Relaxed structures: Fm-3m Co2FeAl(111) on P42/nmc HfO2(101)

3 cells of Co2FeAl(111) on 2 of HfO2(101), with [11-2] along [010]; the film is strained by +4.7% and +3.1% in the plane and −4.3% along its normal. The learned potential PET-MAD placed the film on the substrate, for up to three pairs of terminations. DFT then relaxed up to 6 Å on each side of the interface, with the rest of the substrate held and the rest of the film rigid, and the same atoms of each slab alone.

The interface (12 Al, 24 Co, 12 Fe, 28 Hf and 56 O atoms), relaxed in r2SCAN+rVV10:
132
Lattice="-7.1284 0 0 -3.5642 -6.265 0 0 0 46.08" pbc="T T F"
O -5.362 -0.582 6.81
O -1.798 -0.582 6.81
O -7.128 -4.027 7.014
O -3.564 -4.027 7.014
Hf -8.917 -4.963 7.645
Hf -5.352 -4.963 7.645
Hf -7.116 -1.741 7.741
Hf -3.552 -1.741 7.741
O -5.343 -2.621 8.326
O -1.778 -2.621 8.326
O -7.134 -6.151 8.57
O -3.57 -6.151 8.57
O -8.915 -4.756 9.712
O -5.35 -4.756 9.712
O -7.126 -2.003 9.975
O -3.562 -2.003 9.975
Hf -7.127 -5.988 10.615
Hf -3.563 -5.988 10.615
Hf -5.347 -2.885 10.57
Hf -1.783 -2.885 10.57
O -5.346 -0.586 11.198
O -1.782 -0.586 11.198
O -7.128 -4.116 11.465
O -3.564 -4.116 11.465
O -5.346 -2.7 12.655
O -1.782 -2.7 12.655
O -7.129 -6.243 12.939
O -3.564 -6.243 12.939
Hf -7.128 -3.965 13.53
Hf -3.564 -3.965 13.53
Hf -5.346 -0.832 13.53
Hf -1.782 -0.832 13.53
O -8.911 -4.819 14.12
O -5.346 -4.819 14.12
O -7.128 -2.097 14.405
O -3.564 -2.097 14.405
O -5.346 -0.672 15.586
O -1.782 -0.672 15.586
O -7.128 -4.215 15.87
O -3.564 -4.215 15.87
Hf -8.911 -5.069 16.461
Hf -5.346 -5.069 16.461
Hf -7.129 -1.937 16.461
Hf -3.564 -1.937 16.461
O -5.346 -2.791 17.052
O -1.782 -2.791 17.052
O -7.128 -0.069 17.336
O -3.564 -0.069 17.336
O -8.911 -4.909 18.517
O -5.346 -4.909 18.517
O -7.128 -2.188 18.801
O -3.564 -2.188 18.801
Hf -7.128 -6.174 19.392
Hf -3.564 -6.174 19.392
Hf -5.346 -3.042 19.392
Hf -1.782 -3.042 19.392
O -5.346 -0.763 19.983
O -1.782 -0.763 19.983
O -7.128 -4.306 20.267
O -3.564 -4.306 20.267
O -5.381 -2.846 21.448
O -1.745 -2.875 21.462
O -3.615 -0.204 21.724
O -7.077 -0.198 21.782
Hf -3.569 -4.205 22.33
Hf -7.114 -4.138 22.288
Hf -5.331 -1.053 22.38
Hf -1.801 -0.961 22.354
O -5.367 -5.053 22.6
O -8.86 -4.982 23.023
O -3.583 -2.344 23.208
O -7.1 -2.309 23.316
O -2.007 -0.683 24.371
O -5.252 -0.886 24.527
O -3.695 -4.692 24.572
O -6.979 -4.541 24.849
Hf -8.982 -5.173 25.192
Hf -3.445 -2.02 25.215
Hf -6.907 -2.35 25.333
O -1.764 -3.072 25.523
Hf -5.285 -5.374 25.711
O -5.109 -3.114 25.978
O -7.257 -0.49 26.256
O -3.291 -0.462 26.569
Co -7.892 -5.5 27.734
Co -4.354 -3.57 27.789
Co -7.904 -1.511 27.773
Fe -10.248 -5.631 28.355
Fe -6.755 -3.43 28.541
Fe -3.175 -1.284 28.456
Co -2.061 -3.44 29.008
Co -5.503 -5.458 29.111
Co -5.541 -1.343 29.159
Al -7.928 -5.5 30.068
Al -4.357 -3.391 30.102
Al -0.822 -1.338 30.074
Co -3.182 -5.516 30.8
Co -3.181 -1.33 30.82
Co -6.753 -3.428 30.864
Fe -5.556 -5.513 31.617
Fe -2.007 -3.429 31.621
Fe -5.566 -1.328 31.624
Co -7.941 -5.505 32.435
Co -4.376 -3.422 32.449
Co -0.816 -1.333 32.44
Al -3.197 -5.508 33.273
Al -6.761 -3.42 33.273
Al -3.197 -1.332 33.273
Co -5.573 -5.508 34.053
Co -2.009 -3.42 34.053
Co -5.573 -1.332 34.053
Fe -7.949 -5.508 34.832
Fe -4.385 -3.42 34.832
Fe -0.821 -1.332 34.832
Co -3.197 -5.508 35.612
Co -6.761 -3.42 35.612
Co -3.197 -1.332 35.612
Al -5.573 -5.508 36.392
Al -2.009 -3.42 36.392
Al -5.573 -1.332 36.392
Co -7.949 -5.508 37.171
Co -4.385 -3.42 37.171
Co -0.821 -1.332 37.171
Fe -3.197 -5.508 37.951
Fe -6.761 -3.42 37.951
Fe -3.197 -1.332 37.951
Co -5.573 -5.508 38.731
Co -2.009 -3.42 38.731
Co -5.573 -1.332 38.731
Al -7.949 -5.508 39.511
Al -4.385 -3.42 39.511
Al -0.821 -1.332 39.511

The strained slab of Fm-3m Co2FeAl(111) alone (12 Al, 24 Co and 12 Fe atoms), relaxed in r2SCAN+rVV10:
48
Lattice="-7.1284 0 0 -3.5642 -6.265 0 0 0 25.6" pbc="T T F"
Co -7.808 -5.542 6.858
Co -4.244 -3.454 6.858
Co -7.808 -1.366 6.858
Fe -10.191 -5.542 7.654
Fe -6.627 -3.453 7.654
Fe -3.063 -1.365 7.654
Co -5.445 -5.542 8.227
Co -9.01 -3.453 8.227
Co -5.445 -1.365 8.227
Al -7.822 -5.543 9.192
Al -4.258 -3.454 9.192
Al -7.822 -1.366 9.192
Co -10.204 -5.543 9.973
Co -6.64 -3.455 9.973
Co -3.076 -1.366 9.973
Fe -5.454 -5.542 10.759
Fe -9.019 -3.454 10.759
Fe -5.454 -1.366 10.759
Co -7.834 -5.542 11.573
Co -4.269 -3.454 11.573
Co -7.834 -1.365 11.573
Al -10.215 -5.543 12.41
Al -6.651 -3.454 12.41
Al -3.087 -1.366 12.41
Co -5.463 -5.543 13.19
Co -9.027 -3.454 13.19
Co -5.463 -1.366 13.19
Fe -7.839 -5.543 13.97
Fe -4.275 -3.454 13.97
Fe -7.839 -1.366 13.97
Co -10.215 -5.543 14.749
Co -6.651 -3.454 14.749
Co -3.087 -1.366 14.749
Al -5.463 -5.543 15.529
Al -9.027 -3.454 15.529
Al -5.463 -1.366 15.529
Co -7.839 -5.543 16.309
Co -4.275 -3.454 16.309
Co -7.839 -1.366 16.309
Fe -10.215 -5.543 17.088
Fe -6.651 -3.454 17.088
Fe -3.087 -1.366 17.088
Co -5.463 -5.543 17.868
Co -9.027 -3.454 17.868
Co -5.463 -1.366 17.868
Al -7.839 -5.543 18.648
Al -4.275 -3.454 18.648
Al -7.839 -1.366 18.648

The strained slab of Fm-3m Co2FeAl(111) alone (12 Al, 24 Co and 12 Fe atoms), relaxed in r2SCAN+rVV10:
48
Lattice="-7.1284 0 0 -3.5642 -6.265 0 0 0 25.6" pbc="T T F"
Fe -5.603 -6.11 6.893
Fe -9.167 -4.022 6.893
Fe -5.603 -1.933 6.893
Co -7.986 -6.111 7.565
Co -4.422 -4.022 7.565
Co -7.986 -1.934 7.565
Al -10.367 -6.112 8.308
Al -6.803 -4.023 8.308
Al -3.239 -1.935 8.308
Co -5.621 -6.112 9.144
Co -9.185 -4.024 9.144
Co -5.621 -1.936 9.144
Fe -7.996 -6.112 9.998
Fe -4.432 -4.023 9.998
Fe -7.996 -1.935 9.998
Co -10.374 -6.11 10.761
Co -6.81 -4.022 10.761
Co -3.246 -1.934 10.761
Al -5.625 -6.112 11.575
Al -9.189 -4.024 11.575
Al -5.625 -1.935 11.575
Co -8.008 -6.11 12.41
Co -4.443 -4.022 12.41
Co -8.008 -1.933 12.41
Fe -10.384 -6.11 13.19
Fe -6.819 -4.022 13.19
Fe -3.255 -1.933 13.19
Co -5.631 -6.11 13.97
Co -9.195 -4.022 13.97
Co -5.631 -1.933 13.97
Al -8.008 -6.11 14.749
Al -4.443 -4.022 14.749
Al -8.008 -1.933 14.749
Co -10.384 -6.11 15.529
Co -6.819 -4.022 15.529
Co -3.255 -1.933 15.529
Fe -5.631 -6.11 16.309
Fe -9.195 -4.022 16.309
Fe -5.631 -1.933 16.309
Co -8.008 -6.11 17.088
Co -4.443 -4.022 17.088
Co -8.008 -1.933 17.088
Al -10.384 -6.11 17.868
Al -6.819 -4.022 17.868
Al -3.255 -1.933 17.868
Co -5.631 -6.11 18.648
Co -9.195 -4.022 18.648
Co -5.631 -1.933 18.648

The strained slab of Fm-3m Co2FeAl(111) alone (12 Al, 24 Co and 12 Fe atoms), relaxed in r2SCAN+rVV10:
48
Lattice="-7.1284 0 0 -3.5642 -6.265 0 0 0 25.6" pbc="T T F"
Al -4.344 -5.519 6.874
Al -7.908 -3.431 6.874
Al -4.344 -1.343 6.874
Co -6.725 -5.521 7.584
Co -3.161 -3.432 7.584
Co -6.725 -1.344 7.584
Fe -9.108 -5.521 8.301
Fe -5.543 -3.433 8.3
Fe -1.979 -1.345 8.301
Co -4.357 -5.522 9.212
Co -7.921 -3.434 9.212
Co -4.357 -1.346 9.212
Al -6.736 -5.523 9.987
Al -3.172 -3.435 9.987
Al -6.737 -1.346 9.987
Co -9.115 -5.524 10.751
Co -5.551 -3.435 10.751
Co -1.986 -1.347 10.751
Fe -4.367 -5.522 11.583
Fe -7.931 -3.433 11.583
Fe -4.367 -1.345 11.583
Co -6.746 -5.521 12.41
Co -3.182 -3.433 12.41
Co -6.746 -1.345 12.41
Al -9.123 -5.521 13.19
Al -5.558 -3.433 13.19
Al -1.994 -1.345 13.19
Co -4.37 -5.521 13.97
Co -7.934 -3.433 13.97
Co -4.37 -1.345 13.97
Fe -6.746 -5.521 14.749
Fe -3.182 -3.433 14.749
Fe -6.746 -1.345 14.749
Co -9.123 -5.521 15.529
Co -5.558 -3.433 15.529
Co -1.994 -1.345 15.529
Al -4.37 -5.521 16.309
Al -7.934 -3.433 16.309
Al -4.37 -1.345 16.309
Co -6.746 -5.521 17.088
Co -3.182 -3.433 17.088
Co -6.746 -1.345 17.088
Fe -9.123 -5.521 17.868
Fe -5.558 -3.433 17.868
Fe -1.994 -1.345 17.868
Co -4.37 -5.521 18.648
Co -7.934 -3.433 18.648
Co -4.37 -1.345 18.648
